Crystal record: As2OSe2 (C2/m)

As2OSe2 was derived from As2SSe2 (C2/m; itself a constructed crystal) by replacing S by O.

Method
r2SCAN+D3(BJ): meta-GGA DFT (our DFT code), gave the structure
HSE06+D3(BJ): hybrid DFT (our DFT code), relaxed for itself
rVV10: plane-wave DFT (our DFT code), relaxed for itself

Computing times, on virtual CPUs of a shared AMD EPYC server
Method | k-points | One run
r2SCAN+D3(BJ) (our DFT code) | 7×7×3 | 80 s on 1 CPU
rVV10 (our DFT code) | 7×7×3 | 54 s on 1 CPU
rSCAN (VASP) | 7×7×3 | not given
HSE06+D3(BJ) (our DFT code) | 4×4×2 | 49 s on 2 CPUs
One run is the wall time to compute the 10-atom cell from scratch, at fixed geometry with those k-points, plus any analysis of its bands, orbitals and charges, which differs between methods. Semilocal runs correct the energies, forces and stresses of HSE06+D3(BJ) (our DFT code) for a coarse k-mesh, and a single run's time leaves them out.

A machine-learned potential finds that this structure, once disturbed, distorts and gains at least 9 meV per atom. HSE06+D3(BJ) (our DFT code): In tests on layered crystals, this functional made a layer's own lattice about 1% too small, and put the layers about 3% too close. The HSE06+D3(BJ) k-mesh is coarse, which can put its gap about 0.05 eV off.

Properties
Method | Band gap (eV) | Formation energy (eV/atom) | Volume per atom (Å³) | Harmonic-mean electron mass (m_e)
r2SCAN+D3(BJ) | 1.30 | −0.384 | 21.75 | n/a
HSE06+D3(BJ) | 1.68 | −0.340 | 20.26 | 0.592
rVV10 | 1.01 | −0.399 | 22.36 | n/a

In r2SCAN+D3(BJ) the gap is indirect; the valence edge is mainly Se p; the conduction edge is mainly As p.

Stability
At 0 K, r2SCAN+D3(BJ) finds it unstable, with imaginary vibration at the zone centre (down to 150i cm⁻¹).

Structure
The crystal is monoclinic (C2/m). Its primitive cell in JSON:
{"lattice_angstrom": [[0.0, -3.5408, 0.0], [-7.0234, 1.7704, 0.4377], [1.6212, 0.0, -8.8458]], "species": ["O", "O", "As", "As", "As", "As", "Se", "Se", "Se", "Se"], "fractional": [[0.8141, 0.6283, 0.0664], [0.1859, 0.3717, 0.9336], [0.9085, 0.8169, 0.5949], [0.0915, 0.1831, 0.4051], [0.6933, 0.3865, 0.0904], [0.3067, 0.6135, 0.9096], [0.7582, 0.5165, 0.6885], [0.2418, 0.4835, 0.3115], [0.4949, 0.9898, 0.2561], [0.5051, 0.0102, 0.7439]]}